Relaxed surfaces of LaY2Hf6N9 (P-31m)

Miller indices refer to the conventional cell with roughly a = 5.7 Å, c = 8.2 Å. A slab's termination, or an adsorbate's site, needn't be the most stable one. Unless it was free, the lattice is the bulk crystal's, which may come from another functional.

A (2-1-12) slab with Hf6La3N9 beyond the crystal's formula (30 Hf, 7 La, 45 N and 8 Y atoms), relaxed in r2SCAN:
90
Lattice="9.8355 0 0 0 10.0057 0 0 0 29.6664" pbc="T T F"
N 9.81 6.401 9.928
La 1.605 8.407 9.94
La 4.93 8.432 9.932
N 3.284 6.404 10.045
N 6.575 6.476 10.088
N 6.582 0.334 10.244
N 9.801 0.344 10.228
N 3.286 0.395 10.245
N 0.003 3.374 10.245
N 3.276 3.375 10.241
N 6.557 3.384 10.222
Y 8.196 8.46 10.188
Hf 1.643 4.99 10.267
Hf 4.923 5.001 10.259
Hf 8.189 5.025 10.265
Hf 1.633 1.801 10.387
Hf 4.924 1.816 10.388
Hf 8.195 1.793 10.389
N 4.916 4.977 12.309
N 1.681 4.915 12.379
N 8.158 4.928 12.383
Hf 0.008 0.131 12.51
Hf 3.282 0.122 12.511
Hf 6.546 0.137 12.527
N 1.642 1.793 12.511
N 4.915 1.792 12.51
N 8.196 1.791 12.516
Hf 3.285 3.418 12.544
Hf 6.56 3.417 12.544
Hf 9.826 3.408 12.536
La 0.013 6.842 12.476
Y 3.274 6.84 12.479
Y 6.547 6.832 12.502
N 4.917 8.625 12.561
N 1.698 8.693 12.591
N 8.134 8.676 12.577
N 0.005 3.323 14.685
N 0 0.169 14.833
N 3.29 0.175 14.825
N 6.546 0.162 14.842
Hf 1.637 1.775 14.815
Hf 4.927 1.791 14.824
Hf 8.191 1.782 14.807
N 3.221 3.268 14.755
N 6.61 3.276 14.765
Y 1.642 5.176 14.833
La 4.918 5.172 14.833
Y 8.193 5.167 14.833
Hf 4.908 8.552 14.843
N 3.226 7.067 14.901
N 6.614 7.075 14.911
Hf 1.644 8.561 14.859
Hf 8.199 8.568 14.851
N 9.83 7.02 14.981
Hf 3.29 0.2 17.14
N 1.702 1.667 17.089
N 4.919 1.719 17.105
N 8.138 1.65 17.075
Hf 0.01 6.935 17.13
Hf 3.275 6.926 17.122
Hf 6.55 6.925 17.122
Hf 6.554 0.215 17.155
Hf 9.828 0.207 17.157
Y 3.288 3.512 17.164
Y 6.562 3.503 17.187
La 9.823 3.502 17.19
N 8.193 8.55 17.156
N 1.64 8.552 17.15
N 4.92 8.551 17.156
N 1.678 5.415 17.284
N 8.154 5.428 17.287
N 4.92 5.367 17.357
Hf 4.911 8.527 19.279
Hf 8.202 8.542 19.28
Hf 1.641 8.55 19.277
N 3.254 0.003 19.422
Hf 1.647 5.318 19.402
Hf 4.912 5.342 19.408
Hf 8.193 5.353 19.4
N 3.279 6.959 19.445
N 6.56 6.969 19.425
N 9.833 6.969 19.422
N 6.55 9.948 19.421
N 0.035 9.999 19.439
Y 1.64 1.883 19.478
N 3.26 3.867 19.578
N 6.552 3.939 19.622
La 4.906 1.912 19.735
La 8.23 1.937 19.726
N 0.026 3.943 19.738

A (2-1-12) slab (30 Hf, 5 La, 45 N and 10 Y atoms), relaxed in r2SCAN:
90
Lattice="9.8355 0 0 0 10.0057 0 0 0 25.3674" pbc="T T F"
N 0 3.267 7.824
La 4.918 5.215 7.76
N 3.258 3.266 7.934
N 6.578 3.266 7.934
Y 1.608 5.235 8.029
Y 8.228 5.235 8.029
N 0 0.169 8.07
N 3.279 0.167 8.071
N 6.557 0.167 8.071
Hf 1.64 1.814 8.118
Hf 4.918 1.787 8.11
Hf 8.196 1.814 8.118
N 0 7.071 8.072
N 3.249 7.116 8.087
N 6.587 7.116 8.087
Hf 1.631 8.572 8.231
Hf 4.918 8.6 8.232
Hf 8.204 8.572 8.231
N 1.681 1.703 10.226
N 8.155 1.703 10.226
N 4.918 1.757 10.154
Hf 0 0.181 10.375
Hf 3.278 0.192 10.385
Hf 6.557 0.192 10.385
La 0 3.614 10.361
Y 3.287 3.614 10.355
Y 6.548 3.614 10.355
N 4.918 5.405 10.406
N 1.703 5.456 10.427
N 8.132 5.456 10.427
Hf 0 6.924 10.374
Hf 3.289 6.919 10.373
Hf 6.547 6.919 10.373
N 1.643 8.576 10.357
N 4.918 8.574 10.354
N 8.193 8.576 10.357
N 0 0.103 12.521
N 3.224 0.05 12.604
N 6.611 0.05 12.604
Y 1.645 1.949 12.684
La 4.918 1.949 12.684
Y 8.191 1.949 12.684
Hf 1.64 5.342 12.713
Hf 4.918 5.328 12.707
Hf 8.195 5.342 12.713
N 0 6.952 12.684
N 3.291 6.952 12.684
N 6.545 6.952 12.684
Hf 1.64 8.562 12.655
Hf 4.918 8.575 12.66
Hf 8.195 8.562 12.655
N 0 3.794 12.847
N 3.224 3.848 12.763
N 6.611 3.848 12.763
N 1.703 8.448 14.941
N 8.132 8.448 14.941
La 0 0.284 15.007
Y 3.287 0.284 15.012
Y 6.548 0.284 15.012
Hf 0 3.717 14.993
Hf 3.278 3.706 14.983
Hf 6.557 3.706 14.983
N 1.643 5.327 15.01
N 4.918 5.329 15.014
N 8.193 5.327 15.01
Hf 0 6.98 14.994
Hf 3.289 6.984 14.994
Hf 6.547 6.984 14.994
N 4.918 8.499 14.962
N 1.681 2.194 15.142
N 8.155 2.194 15.142
N 4.918 2.141 15.213
Hf 1.631 5.332 17.136
Hf 4.918 5.303 17.135
Hf 8.204 5.332 17.136
Hf 1.64 2.084 17.25
Hf 8.196 2.084 17.25
Hf 4.918 2.11 17.257
N 0 3.728 17.297
N 3.279 3.73 17.297
N 6.557 3.73 17.297
N 0 6.833 17.296
N 3.249 6.787 17.28
N 6.587 6.787 17.28
Y 1.608 8.668 17.339
Y 8.228 8.668 17.339
N 3.258 0.632 17.433
N 6.578 0.632 17.433
N 0 0.631 17.543
La 4.918 8.688 17.608

A (2-1-12) slab with Hf6La3N7 beyond the crystal's formula (30 Hf, 7 La, 43 N and 8 Y atoms), relaxed in r2SCAN:
88
Lattice="9.8355 0 0 0 10.0057 0 0 0 29.6664" pbc="T T F"
N 9.808 6.411 9.904
La 1.591 8.463 9.915
La 4.949 8.497 9.897
N 6.565 6.479 10.067
N 6.595 0.326 10.249
N 9.792 0.336 10.241
N 3.283 0.382 10.235
N 0.012 3.385 10.241
N 3.274 3.392 10.222
N 6.541 3.399 10.225
Hf 1.544 4.92 10.243
Hf 5.013 4.935 10.236
Y 8.198 8.422 10.181
Hf 8.19 5.034 10.269
Hf 1.66 1.81 10.397
Hf 4.894 1.826 10.395
Hf 8.194 1.788 10.387
N 4.915 4.971 12.306
N 1.679 4.903 12.387
N 8.152 4.918 12.396
Hf 0.022 0.114 12.503
Hf 3.288 0.12 12.508
Hf 6.522 0.115 12.512
N 1.63 1.788 12.523
N 4.926 1.791 12.523
N 8.197 1.784 12.509
Hf 0.001 3.429 12.534
Hf 3.283 3.437 12.526
Hf 6.552 3.425 12.54
La 0.03 6.828 12.458
Y 3.275 6.848 12.518
Y 6.539 6.827 12.482
N 4.918 8.623 12.574
N 1.692 8.695 12.61
N 8.143 8.686 12.581
N 9.834 3.306 14.692
N 0 0.169 14.833
N 3.278 0.173 14.83
N 6.558 0.165 14.836
Hf 1.641 1.786 14.815
Hf 4.915 1.788 14.818
Hf 8.192 1.785 14.81
N 3.225 3.271 14.76
N 6.61 3.274 14.76
Y 1.635 5.164 14.832
La 4.918 5.172 14.833
Y 8.201 5.179 14.835
Hf 4.92 8.555 14.849
N 3.225 7.07 14.906
N 6.611 7.072 14.907
Hf 1.644 8.558 14.856
Hf 8.194 8.557 14.851
N 0.002 7.037 14.975
N 8.144 1.648 17.056
N 1.693 1.657 17.085
N 4.918 1.72 17.092
Y 6.561 3.496 17.148
Hf -0.001 6.914 17.132
Hf 3.284 6.918 17.126
Hf 6.553 6.906 17.141
N 4.91 8.552 17.144
N 8.206 8.555 17.144
Hf 3.313 0.223 17.154
Hf 6.547 0.217 17.158
Hf 9.813 0.224 17.164
Y 3.296 3.516 17.184
La 9.806 3.515 17.208
N 1.639 8.559 17.157
N 1.683 5.425 17.27
N 8.157 5.44 17.279
N 4.92 5.373 17.36
Hf 4.941 8.518 19.271
Hf 8.176 8.534 19.269
Hf 1.642 8.555 19.28
N 0.043 0.001 19.426
N 3.241 0.011 19.418
Hf 1.645 5.309 19.398
Hf 4.823 5.408 19.431
Hf 8.292 5.423 19.423
N 3.294 6.944 19.442
N 6.561 6.951 19.444
N 9.823 6.959 19.426
N 6.553 9.961 19.432
Y 1.638 1.921 19.485
N 3.271 3.864 19.599
La 4.886 1.846 19.77
La 8.244 1.88 19.751
N 0.028 3.932 19.762

A (2-1-12) slab with Hf6La3N5 beyond the crystal's formula (30 Hf, 7 La, 41 N and 8 Y atoms), relaxed in r2SCAN:
86
Lattice="9.8355 0 0 0 10.0057 0 0 0 29.6664" pbc="T T F"
La 4.92 8.484 9.901
La 1.647 8.558 9.908
N 6.582 6.495 10.068
N 3.279 0.4 10.244
N 9.787 0.351 10.242
N 0.011 3.413 10.23
N 3.282 3.408 10.24
N 6.564 3.418 10.233
Y 8.133 8.586 10.172
N 6.585 0.345 10.261
Hf 1.665 4.811 10.274
Hf 5.02 4.955 10.262
Hf 8.103 4.966 10.296
Hf 1.627 1.81 10.428
Hf 4.904 1.834 10.406
Hf 8.212 1.835 10.417
N 4.914 4.969 12.331
N 1.695 4.886 12.407
N 8.149 4.925 12.417
La 0.031 6.827 12.385
Hf 0.017 0.135 12.516
Hf 3.286 0.118 12.514
Hf 6.521 0.134 12.527
N 4.92 1.79 12.536
N 8.193 1.792 12.547
Hf 3.289 3.425 12.55
Hf 9.833 3.444 12.548
Y 3.268 6.847 12.485
Y 6.541 6.838 12.471
N 1.639 1.786 12.558
Hf 6.558 3.431 12.554
N 4.916 8.638 12.579
N 1.683 8.703 12.592
N 8.141 8.697 12.56
N 0 3.32 14.74
N 0 0.169 14.833
N 3.274 0.172 14.826
N 6.561 0.166 14.841
Hf 1.638 1.788 14.83
Hf 4.922 1.789 14.823
Hf 8.195 1.797 14.825
N 3.227 3.272 14.781
N 6.609 3.278 14.79
Y 1.632 5.167 14.831
La 4.918 5.172 14.833
Y 8.204 5.176 14.835
Hf 1.64 8.546 14.841
Hf 4.913 8.554 14.844
Hf 8.198 8.555 14.837
N 0 7.023 14.926
N 3.227 7.066 14.876
N 6.609 7.071 14.885
Hf 3.314 0.204 17.14
N 1.695 1.646 17.106
N 8.152 1.64 17.074
N 4.919 1.706 17.087
Hf 0.003 6.899 17.118
Hf 3.278 6.912 17.112
Hf 6.547 6.918 17.116
N 1.642 8.551 17.119
N 4.915 8.553 17.13
N 8.196 8.557 17.109
Hf 6.549 0.22 17.153
Hf 9.819 0.203 17.15
Y 3.295 3.506 17.196
Y 6.568 3.496 17.181
N 1.686 5.418 17.249
La 9.805 3.516 17.282
N 4.922 5.374 17.335
N 8.141 5.457 17.26
Hf 1.624 8.509 19.249
Hf 8.209 8.533 19.238
Hf 4.931 8.509 19.26
Hf 1.732 5.377 19.371
Hf 4.816 5.388 19.405
Hf 8.17 5.532 19.392
N 3.272 6.925 19.434
N 6.554 6.935 19.426
N 9.825 6.93 19.436
N 6.556 9.943 19.423
N 0.049 9.992 19.424
N 3.251 9.998 19.406
Y 1.702 1.757 19.494
N 3.254 3.848 19.598
La 8.188 1.785 19.759
La 4.916 1.859 19.765
